Relaxed point defects in Ag2PCuSe4 (I-4)

Each is one defect in a periodic cell, named by the atoms that it adds and removes. Nearby atoms may have rearranged, and its site needn't be the most stable one. Unless it was free, the lattice is the bulk crystal's, which may come from another functional.

Cu in place of one Se atom (Ag12Cu7P6Se23, charge -3), loosely relaxed in r2SCAN:
48
Lattice="-8.9095 2.9699 -5.2879 -2.9699 8.9095 5.2879 2.9699 8.9095 -5.2879" pbc="T T T"
Cu -5.807 8.82 -7.945
Se -7.132 10.588 -6.895
Se -0.986 10.489 -6.836
Se -4.5 7.238 -6.716
Se -6.857 16.638 -6.725
Se -4.585 13.311 -6.563
Ag -2.697 8.935 -5.501
P -5.991 11.908 -5.475
P -5.85 5.996 -5.435
Ag -8.548 3.572 -4.874
Ag -2.865 14.718 -4.782
Se -7.513 13.177 -4.43
Se -4.464 4.718 -4.185
Se -7.258 7.208 -4.154
Se -4.66 10.633 -4.18
Se -7.317 19.068 -4.127
Se 1.314 10.944 -3.949
Se -1.299 7.338 -3.808
Se -4.761 15.905 -3.362
Se -1.722 13.04 -2.97
Cu -8.874 11.938 -2.87
Cu -2.924 5.933 -2.756
Ag -5.895 2.938 -2.743
Cu -8.699 5.958 -2.712
Ag -5.943 8.864 -2.538
Cu -3.825 12.019 -2.454
Ag -0.198 9.445 -2.409
Cu -3.042 17.07 -2.365
Ag -0.106 15.054 -2.323
Ag -6.013 13.719 -2.2
Cu -3.473 14.467 -1.956
Se -1.586 4.299 -1.587
Se -10.082 13.598 -1.5
Se -7.564 10.602 -1.401
Se -4.345 7.173 -1.245
Se -2.338 10.385 -1.208
Ag -0.249 12.313 -0.752
Se -1.463 16.6 -0.672
Ag 0.025 6.004 -0.3
P -3.022 3.197 -0.176
Ag -5.384 11.814 -0.246
P -3.173 8.656 0.023
P -8.652 9.048 0.005
P -2.88 15.025 0.105
Se -1.613 7.576 1.251
Se -1.533 13.624 1.319
Se -4.628 9.66 1.401
Ag -3.169 11.703 2.029

Cu in place of one P atom (Ag12Cu7P5Se24, charge -4), loosely relaxed in r2SCAN:
48
Lattice="-8.9095 2.9699 -5.2879 -2.9699 8.9095 5.2879 2.9699 8.9095 -5.2879" pbc="T T T"
Ag -6.473 11.305 -9.479
Cu -6.186 8.953 -8.076
Se -1.161 10.606 -6.789
Se -7.309 10.524 -6.735
Se -4.849 13.277 -6.748
Se -4.897 7.584 -6.498
Se -7.265 16.286 -6.398
Ag -2.997 14.561 -5.562
P -6.025 6.092 -5.296
Cu -5.916 11.754 -5.274
Ag -2.598 9.059 -5.156
P -5.929 17.703 -5.212
Ag -8.426 14.29 -4.866
Se -4.475 4.81 -4.329
Se -1.347 7.096 -4.05
Se -7.353 7.346 -3.973
Se -4.296 10.519 -3.992
Se 1.417 10.877 -4.027
Se -1.433 13.061 -3.985
Se -4.467 16.437 -4.046
Se -7.115 18.889 -3.722
Se -7.028 12.707 -3.375
Cu -3.078 5.986 -2.784
Ag -0.051 9.058 -2.773
Ag -6.361 15.093 -2.75
Ag -5.895 3.325 -2.736
Cu -2.985 17.746 -2.678
Cu -8.871 6.113 -2.618
Ag -5.882 9.045 -2.585
Cu -9.194 12.354 -2.62
Ag 0.029 14.79 -2.62
Cu -3.07 11.726 -2.412
Se -4.15 13.658 -1.54
Se -1.793 4.472 -1.401
Se -7.978 10.255 -1.354
Se -4.157 7.461 -1.248
Se -1.65 16.355 -1.207
Se -1.614 10.363 -1.079
Ag -5.458 11.343 -0.989
Se -10.394 13.539 -1.022
Ag -0.021 6.005 -0.211
P -2.981 3.065 -0.072
P -2.914 14.84 -0.099
P -2.916 8.868 0.035
Se -1.51 13.51 1.024
Se -4.404 10.102 1.218
Se -1.533 7.748 1.391
Ag -2.958 11.929 2.554

Cu in place of one P atom (Ag12Cu7P5Se24, charge -3, atomic moments summing to 0.8 μB), loosely relaxed in r2SCAN:
48
Lattice="-8.9095 2.9699 -5.2879 -2.9699 8.9095 5.2879 2.9699 8.9095 -5.2879" pbc="T T T"
Ag -6.505 11.255 -9.447
Cu -6.165 8.935 -8.032
Se -1.199 10.629 -6.757
Se -7.303 10.513 -6.696
Se -4.811 13.3 -6.74
Se -4.85 7.54 -6.566
Se -7.244 16.254 -6.39
P -6 6.07 -5.327
Ag -2.71 9.019 -5.259
Cu -5.892 11.78 -5.271
P -5.934 17.706 -5.217
Ag -8.452 14.29 -4.843
Se -4.453 4.802 -4.345
Se -1.368 7.125 -4.051
Se -4.44 16.482 -4.05
Se -7.326 7.339 -4.011
Se -4.32 10.557 -3.972
Se 1.42 10.866 -4.02
Se -1.425 13.079 -3.99
Se -7.107 18.894 -3.725
Se -7.021 12.685 -3.377
Ag -5.895 3.337 -2.774
Cu -3.074 5.977 -2.788
Ag -0.044 9.038 -2.751
Ag -6.259 15.058 -2.787
Cu -8.84 6.12 -2.652
Cu -9.198 12.286 -2.661
Ag -5.904 9.051 -2.58
Ag 0.026 14.768 -2.56
Cu -3.003 17.796 -2.636
Cu -3.035 11.75 -2.447
Se -4.14 13.649 -1.513
Se -1.813 4.459 -1.392
Se -7.99 10.251 -1.361
Se -4.146 7.493 -1.284
Se -1.664 16.36 -1.207
Se -1.623 10.351 -1.089
Se -10.361 13.543 -1.074
Ag -5.478 11.349 -0.946
Ag -5.958 5.708 -0.235
Ag -0.052 5.996 -0.19
P -2.982 3.058 -0.052
P -2.925 14.86 -0.085
P -2.935 8.878 0.035
Se -1.528 13.544 1.062
Se -4.406 10.109 1.228
Se -1.574 7.72 1.381
Ag -2.981 11.944 2.566

P in place of one Ag atom (Ag11Cu6P7Se24, charge +2), loosely relaxed in r2SCAN:
48
Lattice="-8.9095 2.9699 -5.2879 -2.9699 8.9095 5.2879 2.9699 8.9095 -5.2879" pbc="T T T"
Ag -3.122 11.752 -8.118
Cu -5.905 8.817 -7.951
Cu -5.895 14.776 -7.92
Se -7.105 10.49 -6.657
Se -4.733 7.289 -6.561
Se -1.238 10.556 -6.646
Se -4.687 13.226 -6.572
Se -7.101 16.309 -6.533
Ag -2.988 8.97 -5.337
P -5.95 11.877 -5.295
P -5.925 5.987 -5.202
Ag -8.808 9.03 -5.236
Ag -3.082 14.898 -5.217
P -5.934 17.779 -5.226
Se 1.455 10.635 -4.216
Se -7.47 18.955 -4.162
Se -7.362 7.157 -3.967
Se -1.444 7.16 -4.015
Se -4.566 10.642 -4.013
Se -1.412 13.091 -3.951
Se -4.582 4.732 -3.933
Se -7.313 13.075 -3.946
Se -4.454 16.721 -3.856
Cu -2.992 5.974 -2.659
Ag 0.047 8.906 -2.707
Cu -8.936 11.849 -2.653
Cu -3.025 11.853 -2.654
Ag -5.885 14.881 -2.673
Ag -5.935 8.903 -2.606
Ag 0.068 14.797 -2.568
Se -1.721 10.298 -1.367
Se -4.196 7.487 -1.277
Se -7.738 10.257 -1.29
Se -4.208 13.402 -1.274
Se -1.781 4.505 -1.248
Se -10.116 13.335 -1.152
Se -1.663 16.142 -1.083
P -3.063 3.081 -0.053
P -2.932 8.895 -0.07
Ag -6.055 11.886 -0.054
Ag -0.043 11.861 0.037
P -3.05 14.754 0.088
Se -4.331 10.168 1.147
Se -1.615 7.706 1.31
Se -1.681 13.547 1.437
Cu -5.655 9.026 2.875
Ag -3.047 11.821 2.878
P -3.767 9.8 4.269

P in place of one Ag atom (Ag11Cu6P7Se24, charge +1, atomic moments summing to 0.6 μB), loosely relaxed in r2SCAN:
48
Lattice="-8.9095 2.9699 -5.2879 -2.9699 8.9095 5.2879 2.9699 8.9095 -5.2879" pbc="T T T"
Ag -3.131 11.772 -8.123
Cu -5.908 8.829 -7.969
Cu -5.885 14.768 -7.946
Se -7.104 10.485 -6.653
Se -1.265 10.572 -6.654
Se -4.69 7.341 -6.562
Se -4.695 13.229 -6.565
Se -7.097 16.314 -6.566
Ag -8.823 9 -5.262
Ag -2.961 8.987 -5.308
P -5.962 11.878 -5.288
P -5.896 6.009 -5.232
Ag -3.082 14.889 -5.212
P -5.938 17.782 -5.235
Se 1.45 10.618 -4.217
Se -7.471 18.967 -4.184
Se -1.426 7.144 -4.003
Se -7.35 7.17 -3.983
Se -4.583 10.662 -3.997
Se -7.328 13.092 -3.955
Se -4.578 4.755 -3.937
Se -1.406 13.097 -3.938
Se -4.447 16.735 -3.87
Cu -2.993 5.985 -2.662
Ag 0.058 8.907 -2.707
Cu -8.964 11.886 -2.654
Ag -5.868 14.879 -2.674
Ag -5.944 8.908 -2.599
Cu -3.019 11.855 -2.647
Ag 0.062 14.832 -2.569
Se -1.726 10.284 -1.374
Se -1.8 4.482 -1.263
Se -4.207 7.485 -1.281
Se -7.757 10.264 -1.308
Se -4.239 13.362 -1.257
Se -10.098 13.309 -1.066
Se -1.7 16.125 -1.074
P -3.075 3.084 -0.062
P -2.941 8.888 -0.068
Ag -6.074 11.853 -0.017
Ag -0.038 11.866 0.022
P -3.061 14.726 0.082
Se -4.302 10.161 1.173
Se -1.595 7.698 1.276
Se -1.671 13.534 1.428
Cu -5.656 9.021 2.888
Ag -2.975 11.791 2.906
P -3.78 9.781 4.29

P in place of one Cu atom (Ag12Cu5P7Se24, charge +4), relaxed in r2SCAN:
48
Lattice="-8.9095 2.9699 -5.2879 -2.9699 8.9095 5.2879 2.9699 8.9095 -5.2879" pbc="T T T"
Ag -5.884 11.809 -10.499
Cu -6.028 8.917 -7.85
Se -4.816 13.374 -6.853
Se -4.741 7.316 -6.623
Se -7.266 10.373 -6.472
Se -1.185 10.408 -6.522
Se -7.223 16.275 -6.483
P -5.809 5.804 -5.432
Ag -3.004 8.827 -5.262
P -6.129 11.74 -5.139
Se -4.416 4.778 -4.068
Se -1.503 13.103 -4.074
Se -1.258 7.21 -3.992
Se -4.588 10.647 -3.993
Se 1.429 10.724 -4.014
Se -4.436 16.628 -3.98
Se -7.326 18.963 -3.877
Se -7.54 7.276 -3.842
Se -7.335 13.065 -3.837
Ag -5.742 2.958 -2.801
Cu -2.913 6.076 -2.73
Cu -3.034 11.871 -2.666
Ag 0.029 14.71 -2.687
Ag -5.844 14.929 -2.662
P -8.955 6.074 -2.637
Ag 0.107 8.977 -2.553
Cu -9.028 11.847 -2.64
Ag -5.981 9 -2.403
Se -1.801 4.343 -1.456
Se -1.813 10.281 -1.352
Se -4.18 7.495 -1.337
Se -10.168 13.435 -1.309
Se -4.125 13.521 -1.332
Se -1.638 16.245 -1.311
Se -7.735 10.465 -1.164
Ag -6.031 5.933 -0.198
P -3.062 3.099 -0.121
Ag -0.261 5.861 0.049
P -3 8.917 -0.023
Ag -5.746 11.923 0.013
P -2.895 14.884 -0.014
P -8.777 9.011 0.141
Ag -0.104 11.633 0.093
Se -1.484 13.652 1.225
Se -1.638 7.699 1.298
Se -4.347 10.104 1.305
Ag -2.893 11.914 2.519
Cu -5.863 8.886 2.689

P in place of one Cu atom (Ag12Cu5P7Se24, charge +2), relaxed in r2SCAN:
48
Lattice="-8.9095 2.9699 -5.2879 -2.9699 8.9095 5.2879 2.9699 8.9095 -5.2879" pbc="T T T"
Ag -5.945 11.993 -10.406
Cu -5.786 8.773 -7.985
Ag -2.87 11.893 -7.784
Se -7.114 16.483 -6.676
Se -4.608 7.225 -6.632
Se -7.038 10.27 -6.577
Se -4.898 13.053 -6.576
Se -1.156 10.394 -6.424
P -5.867 5.887 -5.376
Ag -3.218 14.73 -5.432
Ag -8.782 14.705 -5.306
Ag -3.01 8.814 -5.184
P -5.895 11.64 -5.18
Se -7.71 7.611 -4.448
Se -4.569 4.77 -3.962
Se -7.288 12.937 -3.957
Se -1.496 13.117 -4.024
Se -4.484 16.626 -3.979
Se -7.261 19.024 -3.969
Se -1.282 7.148 -3.931
Se -4.561 10.491 -3.809
Se 1.447 10.916 -3.832
P -8.664 6.355 -2.867
Ag -5.819 14.75 -2.774
Cu -2.992 6.063 -2.672
Ag -6.12 8.67 -2.623
Cu -8.938 11.824 -2.641
Cu -2.982 11.843 -2.631
Ag -0.133 14.819 -2.649
Cu -2.935 17.811 -2.587
Ag 0.049 8.805 -2.334
Se -1.837 4.305 -1.463
Se -1.788 10.295 -1.268
Se -7.647 10.373 -1.258
Se -10.111 13.411 -1.283
Se -4.101 13.479 -1.29
Se -4.253 7.456 -1.231
Se -1.686 16.32 -1.192
Ag -0.521 6.361 -0.439
P -3.018 3.079 -0.009
P -3.065 8.948 0.024
Ag -5.894 11.983 0.026
P -2.884 14.853 0.034
P -8.783 8.999 0.054
Se -1.454 13.586 1.227
Se -4.42 10.167 1.308
Se -1.72 7.759 1.375
Ag -2.87 11.863 2.586

One Cu vacancy (Ag32Cu15P16Se64, charge -1), relaxed in r2SCAN:
127
Lattice="0 -11.8794 -10.5759 -11.8794 0 -10.5759 11.8794 0 -10.5759" pbc="T T T"
Ag 2.914 -11.742 -28.955
Se 0.95 -10.468 -27.845
Ag 2.8 -9.021 -26.561
P 5.914 -11.865 -26.441
Se -1.416 -10.702 -25.17
Se 4.497 -10.659 -25.174
Se 1.381 -7.134 -25.175
Cu 8.895 -11.864 -23.781
Ag -5.93 -8.902 -23.791
Ag -0.013 -8.917 -23.847
Ag 5.909 -8.921 -23.791
Cu 2.916 -5.941 -23.802
Se -4.163 -10.316 -22.458
Se 1.752 -10.31 -22.456
Se -1.772 -7.518 -22.455
Se 4.139 -7.511 -22.455
Se 7.681 -10.304 -22.442
Se 1.75 -4.352 -22.446
P -2.979 -8.911 -21.162
P 2.958 -8.917 -21.16
Ag -0.002 -5.945 -21.152
Ag 5.904 -5.919 -21.154
P -8.898 -8.906 -21.128
P 8.879 -8.912 -21.13
Ag -5.938 -5.939 -21.144
P 2.937 -2.938 -21.145
Ag 11.76 -11.72 -21.011
Se -7.487 -10.138 -19.871
Se -1.593 -10.122 -19.862
Se 1.566 -7.719 -19.855
Se 7.464 -7.686 -19.872
Se -1.565 -4.16 -19.859
Se 4.336 -4.156 -19.855
Se 4.35 -10.115 -19.847
Se -4.365 -7.714 -19.845
Se 1.585 -1.695 -19.848
Se 10.302 -9.875 -19.742
Ag 9.044 -11.852 -18.631
Ag -2.994 -11.877 -18.488
Cu 5.968 -8.954 -18.493
Cu -5.982 -8.882 -18.492
Cu -0.023 -8.923 -18.525
Ag 2.979 -5.96 -18.496
Ag -2.965 -5.925 -18.509
Cu 5.909 -2.957 -18.496
Cu 0.03 -2.936 -18.536
Ag 8.923 -6.076 -18.369
Se 10.899 -7.35 -17.273
Se -4.761 -10.47 -17.155
Se 1.185 -10.483 -17.163
Se 7.206 -10.509 -17.173
Se 4.747 -7.359 -17.161
Se -7.217 -7.333 -17.165
Se -1.206 -7.345 -17.166
Se -4.768 -4.563 -17.164
Se 1.193 -4.552 -17.174
Se 7.132 -4.553 -17.172
Se 4.709 -1.375 -17.166
Se -1.232 -1.446 -17.145
Ag 9.055 -8.806 -15.994
P 5.963 -11.866 -15.883
Ag -2.975 -8.914 -15.85
Ag 2.97 -8.923 -15.856
P -5.983 -5.964 -15.879
P 5.942 -5.955 -15.874
P -0.006 -5.946 -15.872
Ag 2.97 -2.989 -15.856
Ag 8.891 -2.964 -15.852
Ag -8.891 -2.947 -15.85
P -0.011 -0.023 -15.895
Ag -2.996 -3.003 -15.849
Se -1.397 -10.674 -14.559
Se 4.556 -10.679 -14.575
Se -4.573 -7.156 -14.58
Se 1.381 -7.161 -14.574
Se 7.355 -7.175 -14.614
Se -7.346 -4.753 -14.556
Se -1.398 -4.761 -14.561
Se 4.548 -4.762 -14.563
Se 10.469 -4.734 -14.565
Se -4.56 -1.21 -14.562
Se 1.378 -1.223 -14.576
Se 7.312 -1.185 -14.562
Cu 2.963 -11.845 -13.217
Ag -0.011 -8.908 -13.159
Cu -2.995 -5.973 -13.239
Cu 2.949 -5.957 -13.224
Cu 8.889 -5.962 -13.243
Ag -5.959 -2.978 -13.208
Ag 0.007 -2.991 -13.206
Ag 5.928 -2.973 -13.209
Ag 11.852 -2.954 -13.216
Cu -2.959 -0.028 -13.224
Cu 2.942 -0.009 -13.243
Se -1.798 -7.507 -11.851
Se 4.172 -7.516 -11.873
Se -4.172 -4.374 -11.884
Se 7.72 -4.363 -11.878
Se -7.726 -1.57 -11.878
Se -1.77 -1.594 -11.862
Se 4.139 -1.587 -11.874
Se 1.771 -10.31 -11.843
Se 1.738 -4.416 -11.84
Se 10.122 -1.533 -11.838
P -2.959 -3.008 -10.565
P 2.945 -2.993 -10.58
P 8.917 -2.959 -10.58
Ag -5.923 -0.023 -10.572
Ag -0.007 -0.009 -10.573
Ag 5.926 -0.019 -10.562
Ag 0.091 -6.095 -10.44
Se -1.607 -4.249 -9.264
Se 4.331 -4.198 -9.271
Se -4.359 -1.793 -9.274
Se 1.553 -1.79 -9.279
Se 7.525 -1.77 -9.265
Se 1.554 -7.939 -9.173
Ag 2.834 -5.992 -8.028
Cu -0.041 -3.011 -7.956
Cu 5.918 -2.989 -7.96
Ag 2.949 -0.016 -7.931
Se 1.217 -4.506 -6.565
Se -1.205 -1.401 -6.592
Se 4.75 -1.389 -6.596
P -0.019 -5.92 -5.319
P -0.011 -0.001 -5.289
Se 1.389 -1.186 -3.985
